Relaxed structures: amorphous SiO2/HfO2 with an oxide layer of 50% Bi and 50% Ta

Each slab has the added oxide between SiO2 below and HfO2 above. Learned potentials melted, quenched and relaxed it. DFT then relaxed only its middle, for up to 12 steps.

A slab (Bi4Hf24O112Si24Ta4), relaxed in r2SCAN:
168
Lattice="10.5 0 0 0 10.5 0 0 0 30" pbc="T T F"
O 4.976 3.59 5.446
O 7.311 4.863 5.498
O 5.118 6.359 5.507
O 5.819 0.955 5.648
O 6.064 8.851 5.559
O 8.28 0.032 5.779
O 0.345 1.408 5.825
O 8.697 2.614 5.752
O 3.318 1.573 5.925
Si 5.746 4.946 5.963
Si 4.845 2.131 6.198
Si 5.002 7.804 6.236
O 3.46 8.271 6.162
Si 6.719 10.214 6.183
Si 9.296 1.217 6.329
Si 8.514 4.124 6.31
O 9.864 5.05 6.256
Si 1.825 1.175 6.503
O 1.703 10.051 6.508
O 1.164 7.209 6.713
Si 2.095 8.552 6.988
Si 0.31 5.913 7.287
O 5.679 4.941 7.595
O 5.481 2.404 7.708
O 1.847 2.175 7.791
O 7.958 3.794 7.807
O 5.318 7.782 7.836
O 6.62 9.999 7.821
O 9.252 0.925 7.958
O 1.253 4.799 8.02
Si 6.4 3.652 8.279
O 9.771 6.56 8.313
O 2.117 8.838 8.587
Si 1.799 3.466 8.769
Si 5.643 9.071 8.77
O 8.858 8.914 8.987
O 4.357 10.012 9.088
Si 9.069 0.007 9.259
Si 9.017 7.379 9.436
O 3.228 3.496 9.535
O 7.609 6.545 9.526
Si 3.019 9.366 9.813
O 0.568 3.324 9.873
O 6.27 3.519 9.889
O 7.803 0.581 10.067
O 10.379 0.209 10.187
O 6.219 8.573 10.181
Si 6.561 7.032 10.646
O 2.378 0.06 10.704
O 3.23 8.081 10.765
Bi 4.691 2.718 10.921
O 5.151 6.323 10.867
O 9.601 7.536 10.961
Si 0.938 0.464 11.356
Si 0.464 3.432 11.479
Si 7.426 0.428 11.627
O 5.869 0.832 11.804
Si 4.111 7.2 11.802
O 1.062 1.972 11.955
O 1.363 4.662 11.995
O 7.318 6.987 12.078
O 7.918 9.418 12.145
Si 8.626 7.947 12.212
O 9.552 3.575 12.254
O 8.379 1.305 12.559
O 3.41 6.001 12.583
O 0.511 10.097 12.657
O 4.752 8.224 12.859
Si 1.993 5.549 13.188
O 1.235 6.938 13.516
O 9.304 7.682 13.615
Ta 9.088 2.549 13.852
Bi 5.842 9.363 14.142
Si 0.703 10.491 14.233
O 2.102 0.721 14.433
O 2.203 4.662 14.498
Si 0.142 7.576 14.524
O 7.442 2.815 14.58
O 9.894 0.88 14.843
O 9.932 3.782 14.998
O 0.556 9.079 15.024
O 5.976 7.736 15.526
O 4.233 9.623 15.586
O 3.76 2.751 15.689
O 7.888 5.619 15.747
O 10.487 6.667 15.824
O 8.42 8.719 15.877
Hf 3.228 0.847 16.114
Ta 2.906 4.317 16.27
O 3.783 5.99 16.275
Bi 6.806 3.196 16.648
Hf 9.921 4.912 16.624
Ta 7.59 7.165 16.653
O 7.28 0.974 16.764
Hf 4.365 7.816 16.787
Hf 9.04 10.406 16.798
O 1.213 4.056 16.993
O 1.6 0.647 17.098
O 2.312 8.113 17.11
O 8.622 3.644 17.661
O 4.517 1.317 17.766
O 6.004 6.706 17.875
O 8.79 6.437 17.979
O 9.602 1.395 18.239
O 3.629 4.098 18.185
O 7.685 9.348 18.191
O 10.226 9.264 18.201
O 4.861 9.176 18.271
Hf 6.264 0.319 18.543
Ta 1.176 7.943 18.533
O 0.666 6.053 18.629
O 6.492 2.43 18.943
Hf 1 0.892 18.971
O 1.996 9.62 19.432
Hf 4.294 2.496 19.46
O 2.338 2.176 19.594
O 2.73 7.268 19.61
Hf 8.478 2.595 19.676
Hf 6.264 6.086 19.818
O 7.649 4.63 19.918
Bi 2.54 5.118 19.93
Hf 9.344 5.891 19.893
Hf 8.834 9.321 19.947
O 7.682 0.564 20.046
Hf 3.843 9.119 20.001
O 7.771 7.366 20.184
O 4.856 0.486 20.274
O 10.095 4.001 20.328
O 4.884 4.339 20.371
O 10.332 7.733 20.372
O 10.246 0.374 20.48
O 5.064 7.571 20.5
O 3.702 2.344 22.062
O 8.953 2.34 22.061
O 3.704 5.837 22.057
O 8.951 5.841 22.057
O 3.701 9.353 22.054
O 8.95 9.352 22.053
O 0.977 2.342 22.26
O 6.227 2.338 22.251
O 0.974 5.839 22.254
O 6.226 5.835 22.258
O 0.975 9.343 22.25
O 6.224 9.338 22.254
Hf 5.108 0.589 22.543
Hf 10.358 0.592 22.545
Hf 5.109 4.085 22.548
Hf 10.361 4.088 22.549
Hf 5.114 7.587 22.544
Hf 10.362 7.592 22.541
Hf 2.445 2.34 23.648
Hf 7.692 2.336 23.643
Hf 2.447 5.839 23.639
Hf 7.697 5.835 23.642
Hf 2.446 9.343 23.638
Hf 7.697 9.34 23.639
O 3.735 0.592 24.016
O 8.984 0.588 24.018
O 3.737 4.09 24.02
O 8.984 4.091 24.017
O 3.738 7.592 24.009
O 8.989 7.593 24.01
O 1.293 0.589 24.072
O 6.541 0.589 24.069
O 1.296 4.093 24.074
O 6.544 4.084 24.073
O 1.3 7.591 24.062
O 6.55 7.587 24.069

A slab (Bi4Hf24O112Si24Ta4), relaxed in r2SCAN:
168
Lattice="10.5 0 0 0 10.5 0 0 0 31" pbc="T T F"
O 4.485 0.013 5.346
O 4.401 7.62 5.409
O 4.502 2.638 5.892
Si 3.951 9.093 5.945
O 2.312 8.982 5.986
O 3.802 5.15 6.088
Si 5.057 1.201 6.343
O 6.688 1.162 6.508
O 2.048 3.235 6.72
Si 3.596 3.694 6.737
Si 4.222 6.594 6.689
O 0.42 6.954 7.123
Si 1.615 8.083 7.195
O 10.227 4.294 7.346
O 8.996 0.065 7.395
O 5.656 6.439 7.432
O 4.698 9.013 7.409
O 8.428 6.353 7.621
O 2.917 7.122 7.604
Si 7.608 0.792 7.824
Si 0.862 3.185 7.821
O 4.47 0.941 7.86
Si 9.959 5.845 7.862
O 0.477 1.61 8.003
O 0.916 9.347 7.996
Si 10.395 0.1 8.257
O 4.059 3.789 8.284
Si 6.963 6.134 8.324
O 6.933 4.547 8.614
Si 5.059 10.08 8.556
O 8.03 2.126 8.695
O 6.671 10.283 8.723
O 1.39 3.783 9.247
Si 5.393 3.994 9.243
O 10.379 5.902 9.416
O 6.883 7.113 9.578
O 9.987 0.058 9.826
O 5.72 2.506 9.77
Si 7.252 2.169 10.175
O 4.85 9.838 10.168
Si 0.687 4.809 10.303
O 9.197 8.143 10.435
O 5.031 4.952 10.51
Si 7.815 7.425 10.847
O 7.178 0.74 10.963
Si 10 9.437 10.986
O 7.687 3.334 11.184
O 10.072 4.098 11.219
Si 6.125 10.008 11.218
O 1.714 5.529 11.296
O 1.051 9.125 11.312
O 8.177 6.017 11.575
O 6.891 8.593 11.565
Si 8.633 4.468 11.861
Si 4.771 4.81 12.13
O 9.326 9.884 12.364
O 4.164 3.352 12.482
O 3.342 9.439 12.514
O 3.775 5.999 12.667
Si 1.816 8.961 12.717
O 5.672 10.437 12.745
Si 2.147 5.904 12.83
O 6.061 4.989 13.121
O 1.676 7.424 13.193
O 8.767 4.215 13.441
Si 4.279 10.18 13.605
O 8.657 1.583 13.772
O 1.254 9.957 13.894
O 1.611 4.926 13.97
Bi 8.142 10.075 13.967
Bi 5.297 2.704 14.16
O 3.819 1.066 14.256
O 7.612 7.524 14.307
Si 8.729 2.997 14.524
Bi 5.763 6.546 14.787
O 4.644 9.129 14.778
Bi 1.608 3.076 15.056
O 10.105 8.54 15.163
Si 0.966 9.453 15.412
O 9.99 3.134 15.55
O 4.223 3.898 15.516
O 7.504 3.232 15.555
Ta 8.825 7.215 15.8
O 2.313 8.806 16.066
O 9.708 5.684 16.281
O 7.189 5.835 16.305
O 0.606 0.003 16.584
Ta 4.283 9.356 16.726
O 5.894 0.152 16.835
O 5.491 7.861 16.839
O 1.925 3.541 17.054
Hf 8.537 4.169 17.113
O 8.153 8.122 17.22
Hf 3.842 4.089 17.501
O 3.246 0.278 17.551
O 8.354 2.221 18.039
O 5.653 2.958 18.018
Ta 6.566 1.293 18.172
Hf 6.733 6.884 18.23
O 3.42 8.423 18.226
Ta 1.614 9.642 18.165
O 4.974 5.536 18.396
O 0.956 7.844 18.358
O 9.971 4.482 18.616
O 2.433 5.423 18.586
O 7.387 4.813 18.702
O 10.343 9.875 19.133
O 1.128 1.832 19.175
O 3.506 3.119 19.283
Hf 1.28 3.854 19.294
O 7.688 0.326 19.492
O 5.249 0.796 19.494
Hf 3.131 6.946 19.583
O 8.438 6.995 19.552
O 5.662 7.832 19.612
Hf 9.683 1.227 19.656
O 2.32 10.004 19.92
Hf 5.57 4.134 19.995
Hf 10.234 7.895 20.008
Hf 3.238 1.207 20.157
Hf 8.751 4.931 20.307
O 10.031 3.273 20.821
O 1.632 7.419 20.835
O 6.874 2.604 20.882
O 4.354 5.901 20.928
Hf 6.52 0.475 21.19
O 1.952 4.418 21.209
O 6.859 5.187 21.195
O 10.051 6.089 21.181
O 9.746 0.607 21.436
Hf 5.921 7.348 21.526
O 4.659 3.421 21.697
O 4.541 0.687 21.85
O 2.131 1.691 21.763
O 7.074 9.137 21.875
O 9.933 8.533 22.021
Hf 0.824 3.231 22.483
O 4.495 8.188 22.523
Hf 3.525 4.913 22.647
Hf 6.282 3.241 22.948
Hf 0.593 6.797 22.869
Hf 0.358 10.249 22.944
O 7.105 1.162 23.076
O 7.099 6.878 23.093
O 2.56 6.532 23.221
Hf 3.464 1.441 23.456
O 0.154 4.866 23.503
Hf 8.326 8.485 23.538
O 0.112 1.698 23.599
O 2.711 3.37 23.629
O 5.346 4.993 23.73
O 8.133 3.573 23.794
O 2.178 10.496 23.76
O 1.092 8.407 24.008
Hf 3.183 8.565 24.012
O 9.389 6.907 24.244
O 9.268 10.164 24.155
O 5.18 2.184 24.28
Hf 6.22 0.249 24.694
Hf 8.902 1.822 24.714
O 4.3 10.298 24.712
Hf 5.987 6.707 24.753
Hf 9.026 4.949 24.929
O 6.785 8.777 24.864
O 4.233 7.438 25.256
O 7.372 5.708 25.728
O 9.624 3.294 25.833
O 7.46 1.13 25.884

A slab (Bi4Hf24O112Si24Ta4), relaxed in r2SCAN:
168
Lattice="10.5 0 0 0 10.5 0 0 0 30" pbc="T T F"
O 0.985 2.749 5.409
O 1.237 5.369 5.535
O 4.037 5.784 5.606
O 2.121 0.061 5.782
O 10.129 0.573 5.783
O 2.299 7.861 5.76
O 9.185 4.072 5.991
Si 1.067 1.28 6.118
Si 0.334 4.105 6.106
O 6.572 4.59 6.094
Si 2.515 6.272 6.083
O 8.583 8.67 6.088
O 7.373 2.01 6.17
O 6.233 7.219 6.154
Si 5.492 5.781 6.42
Si 7.741 3.559 6.622
O 6.373 9.893 6.627
Si 1.964 9.177 6.657
Si 9.562 9.841 6.696
Si 7.108 8.425 6.787
Si 7.122 0.737 7.186
O 0.416 9.106 7.208
O 8.574 0.166 7.713
O 1.441 1.63 7.687
O 0.587 4.054 7.706
O 2.531 6.176 7.701
O 5.068 5.57 7.981
O 2.905 9.26 7.984
O 7.752 3.458 8.278
O 3.155 3.699 8.251
O 7.347 8.009 8.346
O 6.284 1.317 8.442
Si 1.657 3.068 8.423
Si 3.575 5.255 8.535
Si 6.885 2.573 9.322
O 9.52 8.67 9.622
Si 2.857 9.425 9.577
Si 7.919 8.492 9.77
O 1.244 2.871 9.972
O 1.389 10.023 10.039
O 5.803 3.535 10.077
O 3.538 5.516 10.109
O 6.952 9.763 10.079
O 4.179 10.283 10.1
O 2.975 8.043 10.371
O 7.751 1.923 10.53
Si 0.105 9.231 10.706
Si 5.56 9.915 10.887
O 7.685 7.492 11.038
Si 0.879 3.348 11.473
O 9.682 10.308 11.5
Si 5.674 4.107 11.606
O 5.333 8.448 11.614
O 1.614 4.759 11.736
Si 3.138 5.22 11.651
O 9.839 3.597 11.844
O 6.097 5.669 11.761
O 0.622 8.123 11.762
O 5.879 0.625 11.936
Si 7.146 1.661 12.014
Si 6.404 7.247 12.007
O 4.143 4.014 12.109
Bi 2.614 8.342 12.399
O 1.495 2.272 12.545
O 6.604 3.125 12.529
O 3.33 6.443 12.677
O 8.252 1.154 13.082
Si 9.362 10.433 13.066
O 6.569 7.509 13.591
Bi 9.132 4.223 13.744
O 0.317 0.281 13.778
O 8.899 9.137 13.892
Si 1.037 1.728 13.99
O 10.459 5.609 14.567
O 10.378 2.637 14.694
O 2.373 1.589 14.944
O 6.79 5.61 15.39
Ta 6.483 7.557 15.493
O 6.421 9.523 15.68
O 6.026 2.614 15.764
O 2.651 8.914 15.831
O 2.464 5.442 15.92
Bi 9.612 9.269 15.907
O 8.499 0.559 15.965
O 9.049 4.152 16.34
Ta 2.629 0.155 16.449
O 4.471 0.697 16.378
Bi 3.135 3.445 16.427
Hf 0.337 5.287 16.448
O 4.893 7.255 16.419
O 0.686 0.502 16.516
Ta 6.457 0.814 16.491
Hf 7.067 4.141 16.641
O 8.009 7.59 16.697
Hf 9.873 2.052 16.947
O 1.091 3.397 16.933
Hf 2.948 7.166 16.901
O 0.804 7.209 17.006
O 7.761 2.263 17.319
O 2.686 0.349 18.29
O 6.852 5.332 18.306
O 6.425 0.393 18.372
O 2.378 5.829 18.538
O 9.468 0.637 18.571
O 9.961 5.774 18.582
O 2.525 8.301 18.58
O 3.409 3.161 18.687
Hf 8.139 6.98 18.725
O 9.606 3.071 18.764
O 9.723 8.323 18.964
O 5.986 2.912 19.086
Ta 0.931 7.286 19.109
Hf 7.947 1.988 19.301
O 7.094 8.383 19.529
Si 4.524 2.476 19.671
Hf 2.701 9.895 20.091
Hf 9.872 4.425 20.233
Hf 2.756 4.695 20.219
Hf 6.076 9.851 20.18
Hf 9.945 10.08 20.187
Hf 6.229 4.77 20.282
O 4.448 1.005 20.371
O 4.404 8.953 20.398
O 1.135 3.618 20.465
O 1.056 8.713 20.471
O 7.987 3.478 20.648
O 4.604 5.953 20.59
O 8.002 6.045 20.587
O 7.987 0.501 20.698
O 1.016 0.697 20.651
O 0.987 6.128 20.668
O 4.438 3.517 20.895
O 2.748 4.913 22.322
O 6.257 4.918 22.317
O 9.755 4.917 22.324
O 2.75 10.161 22.32
O 6.259 10.164 22.317
O 9.76 10.164 22.313
O 2.753 2.185 22.52
O 6.255 2.189 22.51
O 9.754 2.191 22.511
O 2.763 7.438 22.517
O 6.262 7.441 22.508
O 9.765 7.439 22.516
Hf 1.002 1.071 22.803
Hf 4.505 1.073 22.805
Hf 8.007 1.073 22.799
Hf 1.012 6.321 22.81
Hf 4.512 6.324 22.803
Hf 8.011 6.324 22.804
Hf 2.754 3.656 23.905
Hf 6.257 3.658 23.899
Hf 9.754 3.657 23.905
Hf 2.763 8.906 23.905
Hf 6.264 8.906 23.9
Hf 9.765 8.909 23.901
O 1 2.504 24.332
O 4.508 2.508 24.33
O 8.004 2.507 24.327
O 1.006 4.946 24.282
O 4.504 4.948 24.271
O 8.003 4.949 24.277
O 1.016 7.754 24.337
O 4.518 7.756 24.331
O 8.011 7.757 24.329
O 1.006 10.195 24.274
O 4.508 10.197 24.273
O 8.016 10.197 24.268

A slab (Bi4Hf24O112Si24Ta4), relaxed in r2SCAN:
168
Lattice="10.5 0 0 0 10.5 0 0 0 30" pbc="T T F"
O 5.09 1.649 5.398
O 2.459 2.173 5.414
O 3.092 10.142 5.381
O 7.808 2.2 5.663
O 2.63 7.328 5.688
Si 3.602 1.123 5.884
O 6.095 4.151 5.925
O 10.441 2.784 5.978
O 9.418 0.23 6.142
Si 6.279 2.517 6.115
O 2.141 4.635 6.072
O 0.182 6.115 6.134
Si 3.26 8.761 6.231
Si 1.507 3.139 6.311
Si 9.194 1.832 6.44
Si 1.749 6.162 6.464
O 4.846 8.746 6.455
O 8.343 5.433 6.571
O 9.32 8.074 6.698
Si 6.777 5.261 6.915
O 6.265 6.781 6.87
O 7.219 9.412 6.993
Si 9.443 6.507 7.07
Si 8.832 9.543 7.094
Si 6.088 8.315 7.361
O 3.617 1.126 7.514
O 6.202 2.205 7.714
O 2.619 8.9 7.709
O 1.699 2.822 7.905
O 8.988 1.961 8.065
O 1.749 6.509 8.071
O 6.53 4.688 8.415
Si 3.077 2.262 8.541
O 4.138 3.494 8.642
O 9.324 9.931 8.593
O 9.465 6.393 8.701
Si 5.746 3.326 8.792
Si 2.61 7.685 8.783
O 5.972 8.357 8.993
O 3.969 6.852 9.097
Si 9.183 0.88 9.293
O 2.696 1.737 9.973
O 1.717 8.224 10.036
O 0.086 0.998 10.128
Si 4.979 7.729 10.063
Si 9.62 5.773 10.222
O 7.869 0.928 10.262
O 6.169 2.909 10.275
O 10.085 4.217 10.595
O 4.055 8.939 10.59
Si 1.481 1.266 10.905
O 8.17 5.945 10.902
O 5.152 0.658 11
Si 6.523 1.518 10.994
O 0.179 6.565 11.13
O 5.731 7.076 11.268
Si 1.053 7.863 11.468
Si 4.013 10.177 11.599
O 2.37 0.114 11.684
O 1.114 2.424 11.959
O -0.001 8.993 12.03
Si 10.477 3.584 12.057
Ta 7.191 6.476 12.411
O 6.852 1.752 12.553
O 5.95 4.923 12.569
O 2.114 7.68 12.688
O 8.013 8.232 12.686
O 9.169 2.922 12.776
O 8.959 0.266 12.963
Si 9.249 9.184 13.054
O 4.236 9.78 13.144
O 0.589 4.578 13.172
Si 8.273 1.666 13.296
O 8.195 5.539 13.749
O 3.306 4.729 13.791
O 5.735 7.032 14.028
Bi 2.371 9.337 13.996
Ta 5.079 5.199 14.177
O 9.698 8.916 14.59
Ta 1.679 4.488 14.765
O 8.1 1.963 14.875
O 6.187 3.876 14.998
Hf 8.338 4.208 15.236
O 2.153 3.002 15.712
O 3.499 8.61 15.743
O 5.943 10.284 15.691
O 10.286 4.519 15.771
O 1.919 5.945 15.925
Bi 5.625 8.2 15.924
O 4.848 5.642 16.145
Si 9.809 8.97 16.212
Hf 6.768 1.341 16.523
O 7.517 5.577 16.495
O 0.803 9.524 16.506
O 9.703 7.423 16.727
O 8.632 9.864 16.933
O 5.163 2.54 16.985
O 7.634 3.155 16.983
Ta 6.041 4.418 17.09
Hf 0.328 5.888 17.167
Bi 2.553 9.301 17.69
Bi 3.035 2.771 17.876
O 6.661 0.684 18.488
O 4.425 4.629 18.467
O 1.478 7.414 18.52
O 4.226 7.739 18.542
O 1.897 0.945 18.564
O 1.68 4.718 18.551
O 9.663 5.037 18.624
O 6.917 7.99 18.769
O 6.837 4.817 18.879
Hf 8.146 9.809 18.959
Hf 3.207 6.144 19.064
Hf 8.179 6.39 19.295
O 9.383 8.236 19.338
O 9.51 0.607 19.589
O 4.418 2.547 19.986
Hf 0.787 0.91 20.201
Hf 0.424 4.632 20.239
Hf 5.486 8.067 20.242
O 4.528 9.836 20.238
Hf 5.655 0.984 20.313
Hf 5.564 4.276 20.346
Hf 0.481 7.814 20.362
O 4.447 6.159 20.597
O 1.26 2.819 20.692
O 1.766 6.144 20.736
O 1.461 9.58 20.728
O 6.837 2.726 20.849
O 9.689 6.202 20.767
O 7.056 9.748 20.767
O 6.973 6.318 20.855
O 0.489 0.972 22.434
O 5.739 0.967 22.445
O 0.484 4.467 22.434
O 5.734 4.461 22.447
O 0.486 7.969 22.436
O 5.735 7.957 22.447
O 3.018 0.966 22.629
O 8.267 0.964 22.639
O 3.014 4.471 22.632
O 8.261 4.462 22.647
O 3.016 7.969 22.631
O 8.264 7.964 22.642
Hf 1.901 2.718 22.913
Hf 7.15 2.712 22.934
Hf 1.9 6.219 22.915
Hf 7.15 6.213 22.933
Hf 1.901 9.719 22.915
Hf 7.153 9.714 22.929
Hf 4.484 0.965 24.026
Hf 9.742 0.965 24.024
Hf 4.483 4.466 24.028
Hf 9.742 4.463 24.026
Hf 4.483 7.965 24.028
Hf 9.74 7.965 24.025
O 0.537 2.718 24.391
O 3.337 2.717 24.442
O 5.78 2.712 24.406
O 0.536 6.216 24.392
O 3.337 6.219 24.447
O 5.78 6.21 24.406
O 0.535 9.72 24.39
O 3.337 9.717 24.45
O 5.779 9.714 24.397
O 8.594 2.712 24.459
O 8.595 6.216 24.456
O 8.594 9.716 24.456

A slab (Bi4Hf24O112Si24Ta4), relaxed in r2SCAN:
168
Lattice="10.5 0 0 0 10.5 0 0 0 30" pbc="T T F"
O 4.387 8.602 5.383
O 2.157 7.042 5.524
O 7.006 9.18 5.549
O 1.742 9.541 5.602
O 4.971 0.527 5.794
O 9.665 8.575 5.811
Si 2.89 8.423 5.959
Si 5.517 9.542 6.1
O 5.868 2.868 6.238
O 10.315 5.756 6.203
O 10.125 0.453 6.331
O 2.182 4.626 6.263
O 7.888 6.806 6.307
O 8.047 4.34 6.408
Si 8.16 8.385 6.382
Si 0.329 9.527 6.421
O 3.144 2.26 6.546
Si 1.388 6 6.501
Si 4.702 1.822 6.705
O 0.4 2.81 6.722
Si 8.85 5.644 6.872
Si 1.938 3.24 7.026
Si 7.188 3.207 7.13
Si 9.874 1.693 7.303
O 8.286 2.009 7.285
O 3.113 8.473 7.576
O 5.635 9.435 7.713
O 1.496 6.551 8.032
O 8.072 8.752 7.976
O 0.643 9.047 7.959
O 4.987 1.571 8.297
O 8.966 5.626 8.495
Si 1.843 8.073 8.5
O 1.97 3.516 8.611
O 6.578 3.609 8.6
O 10.328 1.296 8.788
Si 6.776 9.222 8.84
Si 5.455 2.747 9.382
Si 1.147 2.237 9.511
O 7.303 10.439 9.711
O 5.974 8.187 9.814
O 4.415 3.803 10.002
O 1.959 8.206 10.044
Si 9.17 5.772 10.115
O 2.249 1.252 10.158
O 0.241 5.912 10.465
O 8.647 1.877 10.693
O 6.053 2.003 10.707
O 0.436 3.048 10.727
O 8.345 7.005 10.835
Si 7.326 1.021 10.873
O 8.675 4.431 10.938
O 4.723 10.127 11.095
Si 5.204 8.549 11.188
Si 9.464 3.074 11.369
O 2.58 4.978 11.409
Si 3.921 4.074 11.55
O 3.877 7.765 11.633
Si 2.326 8.252 11.595
Ta 3.311 0.705 11.78
Si 1.176 5.658 11.781
O 3.577 2.591 12.134
O 2.055 9.759 12.063
O 7.35 0.348 12.337
Si 7.74 7.425 12.298
O 6.289 8.139 12.306
O 1.468 7.161 12.407
O 5.017 4.792 12.495
O 0.346 4.909 12.931
O 9.426 2.745 12.967
O 8.633 8.585 13.044
O 7.757 6.148 13.284
Si 8.222 10.101 13.477
O 3.794 0.415 13.562
Bi 6.811 4.222 13.57
O 1.346 1.78 13.721
O 9.626 0.31 13.795
Si 10.257 1.786 13.994
Bi 10.037 6.013 14.563
O 7.269 10.242 14.8
Hf 2.704 1.192 15.058
O 8.662 4.526 15.11
O 4.705 1.611 15.599
O 10.087 2.185 15.568
O 6.113 4.551 15.569
O 2.026 10.002 15.684
O 0.955 4.839 15.905
Ta 5.851 0.232 15.967
O 4.844 9.227 16.262
O 8.8 6.674 16.617
O 2.137 2.279 16.802
Ta 0.39 3.38 16.832
Bi 4.267 5.351 16.817
Hf 7.718 4.999 16.865
Hf 2.981 9.098 17.102
O 2.77 7.066 17.167
O 6.064 6.374 17.389
O 6.534 0.883 17.55
O 9.37 4.039 17.669
O 3.356 0.225 18.16
Bi 9.488 7.54 18.355
O 7.016 3.835 18.597
O 4.289 3.328 18.685
O 1.381 8.814 18.651
O 1.087 3.258 18.777
Hf 2.751 1.98 18.929
O 4.141 5.905 18.948
O 7.473 8.787 18.864
O 4.246 8.425 18.988
Hf 6.064 2.107 19.089
O 0.575 6.119 19.222
Hf 5.998 7.279 19.24
O 8.029 6.256 19.285
Hf 2.429 7.072 19.299
O 9.553 0.117 19.703
O 4.56 1.222 20.071
O 7.192 0.967 20.269
O 2.102 0.576 20.365
Hf 0.842 4.459 20.39
Hf 7.632 4.625 20.398
Hf 0.69 9.735 20.375
Ta 7.936 9.8 20.413
Hf 4.016 9.881 20.396
Hf 4.237 4.563 20.468
O 5.932 5.891 20.695
O 2.565 3.223 20.842
O 9.455 3.795 20.846
O 2.51 5.707 20.796
O 5.998 3.347 20.903
O 2.448 8.477 20.925
O 5.975 8.823 20.881
O 9.453 8.499 20.962
O 0.723 4.505 22.56
O 4.224 4.505 22.561
O 7.725 4.502 22.561
O 0.731 9.756 22.556
O 4.23 9.751 22.556
O 7.725 9.754 22.559
O 4.227 1.977 22.747
O 7.729 7.224 22.749
O 0.724 1.979 22.754
O 7.722 1.977 22.752
O 0.721 7.228 22.755
O 4.224 7.226 22.757
Hf 2.475 3.095 23.04
Hf 5.973 3.096 23.042
Hf 9.473 3.094 23.042
Hf 2.474 8.342 23.04
Hf 5.977 8.342 23.041
Hf 9.474 8.344 23.04
Hf 0.726 0.507 24.14
Hf 4.227 0.507 24.138
Hf 7.723 0.509 24.143
Hf 0.72 5.757 24.145
Hf 4.221 5.756 24.147
Hf 7.725 5.758 24.144
O 2.472 4.461 24.516
O 5.971 4.464 24.517
O 9.472 4.464 24.515
O 2.479 9.711 24.511
O 5.978 9.714 24.513
O 9.478 9.717 24.508
O 2.478 1.653 24.563
O 5.972 1.657 24.57
O 9.472 1.657 24.569
O 2.468 6.903 24.569
O 5.977 6.905 24.568
O 9.47 6.909 24.575
